Relaxed structures: Pnma Ca2SiO4(010) on P63mc ZnO(11-20)

1 cell of Ca2SiO4(010) on 2 of ZnO(11-20), with [001] along [0001]; the film is strained by +2.5% and +0.2% in the plane and −1.1% along its normal. The learned potential PET-MAD placed the film on the substrate, for up to three pairs of terminations. DFT then relaxed up to 6 Å on each side of the interface, with the rest of the substrate held and the rest of the film rigid, and the same atoms of each slab alone.

The interface (24 Ca, 104 O, 12 Si and 56 Zn atoms), relaxed in r2SCAN+rVV10:
196
Lattice="5.2019 0 0 0 11.1961 0 0 0 56" pbc="T T F"
O 3.242 0.98 7.142
O 0.642 4.628 7.145
O 3.242 6.578 7.142
O 0.642 10.227 7.145
Zn 5.065 0.711 7.388
Zn 2.465 4.895 7.39
Zn 5.065 6.309 7.388
Zn 2.465 10.493 7.39
Zn 2.601 1.911 8.713
Zn 0 3.692 8.711
Zn 2.601 7.509 8.713
Zn 0 9.29 8.711
O 0.631 1.843 8.764
O 3.232 3.761 8.763
O 0.631 7.442 8.764
O 3.232 9.359 8.763
O 3.218 0.95 10.36
Zn 5.193 0.916 10.394
O 0.618 4.651 10.361
Zn 2.592 4.683 10.396
O 3.218 6.548 10.36
Zn 5.193 6.514 10.394
O 0.618 10.249 10.361
Zn 2.592 10.281 10.396
O 0.627 1.866 11.983
Zn 2.603 1.866 11.983
Zn 0.002 3.732 11.983
O 3.228 3.732 11.983
O 0.627 7.464 11.983
Zn 2.603 7.464 11.983
Zn 0.002 9.33 11.983
O 3.228 9.33 11.983
Zn 0.002 0.933 13.599
O 3.228 0.933 13.599
O 0.627 4.665 13.599
Zn 2.603 4.665 13.599
Zn 0.002 6.531 13.599
O 3.228 6.531 13.599
O 0.627 10.263 13.599
Zn 2.603 10.263 13.599
O 0.627 1.866 15.215
Zn 2.603 1.866 15.215
Zn 0.002 3.732 15.215
O 3.228 3.732 15.215
O 0.627 7.464 15.215
Zn 2.603 7.464 15.215
Zn 0.002 9.33 15.215
O 3.228 9.33 15.215
Zn 0.002 0.933 16.831
O 3.228 0.933 16.831
O 0.627 4.665 16.831
Zn 2.603 4.665 16.831
Zn 0.002 6.531 16.831
O 3.228 6.531 16.831
O 0.627 10.263 16.831
Zn 2.603 10.263 16.831
O 0.627 1.866 18.447
Zn 2.603 1.866 18.447
Zn 0.002 3.732 18.447
O 3.228 3.732 18.447
O 0.627 7.464 18.447
Zn 2.603 7.464 18.447
Zn 0.002 9.33 18.447
O 3.228 9.33 18.447
Zn 0.002 0.933 20.063
O 3.228 0.933 20.063
O 0.627 4.665 20.063
Zn 2.603 4.665 20.063
Zn 0.002 6.531 20.063
O 3.228 6.531 20.063
O 0.627 10.263 20.063
Zn 2.603 10.263 20.063
O 0.627 1.866 21.679
Zn 2.603 1.866 21.679
Zn 0.002 3.732 21.679
O 3.228 3.732 21.679
O 0.627 7.464 21.679
Zn 2.603 7.464 21.679
Zn 0.002 9.33 21.679
O 3.228 9.33 21.679
Zn 2.593 10.314 23.222
Zn 0.005 0.983 23.333
O 3.234 0.958 23.298
O 0.633 4.671 23.3
Zn 2.609 4.668 23.291
O 3.226 6.53 23.281
Zn 5.2 6.535 23.325
O 0.622 10.298 23.284
O 3.217 9.269 24.753
Zn 5.182 9.294 24.815
Zn 2.628 1.91 24.929
O 3.271 3.745 24.872
Zn 0.035 3.766 24.943
Zn 2.565 7.407 24.917
O 0.644 1.879 24.968
O 0.581 7.435 24.997
Zn 2.486 10.278 26.221
O 3.246 0.849 26.46
O 3.19 6.51 26.515
O 0.513 10.269 26.54
Zn 0.009 0.987 26.621
Zn 2.708 4.627 26.585
O 0.728 4.656 26.587
Zn 5.146 6.441 26.688
Zn 4.667 8.987 27.541
O 2.852 9.137 27.753
O 3.51 3.581 27.93
Zn 0.161 3.473 28.032
Zn 2.831 1.867 28.147
Zn 2.279 7.273 28.14
O 0.86 1.696 28.284
O 0.339 7.55 28.304
Ca 1.607 10.4 29.061
O 3.229 0.67 29.639
O 2.688 6.26 29.647
O 3.182 9.491 30.68
O 2.558 3.823 30.841
Ca 4.346 7.309 30.829
O 0.297 10.925 30.849
O 0.423 5.426 30.917
Si 2.037 5.371 30.864
Si 3.873 10.969 30.878
Ca 1.638 1.855 31.064
O 3.171 0.433 32.201
O 2.798 6.06 32.178
Ca 4.269 4.234 32.342
Ca 1.666 9.763 32.46
O 0.108 8.053 32.827
O 0.533 2.416 32.88
O 2.878 3.196 34.124
O 0.564 4.688 34.135
Ca 1.683 6.675 34.135
O 2.997 8.821 34.133
Si 4.63 8.781 34.143
O 0.12 10.29 34.128
Ca 4.207 1.112 34.201
Si 1.248 3.188 34.156
O 0.572 2.438 35.453
O 0.09 8.037 35.453
Ca 4.233 4.251 35.807
Ca 1.633 9.85 35.809
O 3.173 0.468 36.165
O 2.693 6.065 36.163
Ca 1.598 1.802 37.476
O 2.689 3.824 37.475
O 0.375 5.296 37.474
Si 2.01 5.336 37.476
Ca 4.27 7.398 37.475
O 3.178 9.423 37.476
O 0.289 10.899 37.476
Si 3.857 10.935 37.477
O 3.174 0.465 38.791
O 2.691 6.064 38.79
Ca 4.233 4.252 39.144
Ca 1.632 9.851 39.144
O 0.572 2.439 39.495
O 0.089 8.037 39.497
Ca 4.194 1.103 40.811
Si 1.255 3.165 40.81
O 2.889 3.202 40.81
O 0.577 4.679 40.81
Ca 1.668 6.703 40.811
O 2.975 8.807 40.812
Si 4.609 8.766 40.811
O 0.088 10.278 40.811
O 0.572 2.438 42.123
O 0.09 8.037 42.123
Ca 4.233 4.251 42.477
Ca 1.633 9.85 42.479
O 3.173 0.468 42.835
O 2.693 6.065 42.833
Ca 1.609 1.758 44.109
O 2.696 3.76 44.096
O 0.406 5.24 44.143
Si 2.035 5.282 44.115
Ca 4.218 7.456 44.132
O 3.119 9.471 44.197
O 0.274 10.926 44.163
Si 3.842 10.95 44.172
O 2.785 5.968 45.403
O 3.238 0.568 45.483
Ca 4.269 4.131 45.72
O 0.094 8.135 46.018
Ca 1.544 9.969 46.003
O 0.723 2.337 46.255
Ca 1.567 6.833 47.092
O 2.846 8.639 47.193
O 0.717 4.749 47.26
Si 4.438 8.539 47.414
Ca 4.389 1.049 47.476
Si 1.331 3.232 47.507
O 2.972 3.333 47.605
O 5.037 10.055 47.712
O 4.736 7.191 48.369
O 0.503 2.758 48.823
Ca 4.45 4.768 48.85

The strained slab of Pnma Ca2SiO4(010) alone (24 Ca, 48 O and 12 Si atoms), relaxed in r2SCAN+rVV10:
84
Lattice="5.2019 0 0 0 11.1961 0 0 0 33.6" pbc="T T F"
O 3.114 0.164 7.117
Ca 1.868 9.349 7.091
O 2.156 6.931 7.579
O 2.456 4.069 8.234
O 0.384 10.789 8.333
Si 3.945 10.892 8.436
Ca 1.804 1.882 8.471
Si 1.855 5.585 8.535
O 3.327 9.376 8.683
O 0.262 5.483 8.753
Ca 4.183 7.285 8.845
O 3.34 0.595 9.687
Ca 4.16 4.152 9.937
O 2.712 5.987 9.931
Ca 1.676 9.987 10.217
O 0.654 2.368 10.461
O 0.193 8.159 10.539
O 0.531 4.661 11.749
Ca 4.224 1.172 11.84
Si 1.256 3.182 11.773
O 2.891 3.206 11.784
Ca 1.634 6.674 11.815
Si 4.65 8.848 11.829
O 3.019 8.89 11.798
O 0.116 10.368 11.847
O 0.587 2.463 13.11
O 0.106 8.062 13.11
Ca 4.249 4.276 13.464
Ca 1.648 9.875 13.466
O 3.189 0.493 13.822
O 2.709 6.09 13.82
Ca 1.614 1.827 15.133
O 2.705 3.849 15.132
O 0.391 5.321 15.131
Si 2.025 5.361 15.133
Ca 4.286 7.423 15.132
O 3.193 9.448 15.133
O 0.305 10.924 15.133
Si 3.873 10.96 15.134
O 3.19 0.49 16.448
O 2.706 6.089 16.447
Ca 4.249 4.277 16.801
Ca 1.648 9.876 16.801
O 0.588 2.464 17.152
O 0.104 8.062 17.154
Ca 4.21 1.128 18.468
Si 1.27 3.19 18.467
O 2.905 3.227 18.467
O 0.593 4.704 18.467
Ca 1.684 6.728 18.468
O 2.991 8.832 18.469
Si 4.625 8.791 18.468
O 0.104 10.303 18.468
O 0.587 2.463 19.78
O 0.106 8.062 19.78
Ca 4.249 4.276 20.134
Ca 1.648 9.875 20.136
O 3.189 0.493 20.492
O 2.709 6.09 20.49
Ca 1.624 1.783 21.766
O 2.712 3.785 21.753
O 0.422 5.265 21.8
Si 2.05 5.307 21.772
Ca 4.234 7.481 21.789
O 0.289 10.951 21.82
Si 3.858 10.975 21.829
O 3.135 9.496 21.853
O 3.254 0.593 23.14
O 2.801 5.993 23.06
Ca 4.285 4.156 23.377
O 0.11 8.16 23.675
Ca 1.56 9.994 23.66
O 0.739 2.362 23.911
Ca 1.583 6.858 24.749
O 2.862 8.665 24.85
O 0.733 4.774 24.916
Ca 4.405 1.074 25.133
Si 4.454 8.564 25.071
Si 1.347 3.257 25.164
O 2.988 3.358 25.262
O 5.053 10.08 25.369
O 4.751 7.216 26.026
O 0.519 2.783 26.48
Ca 4.466 4.793 26.507
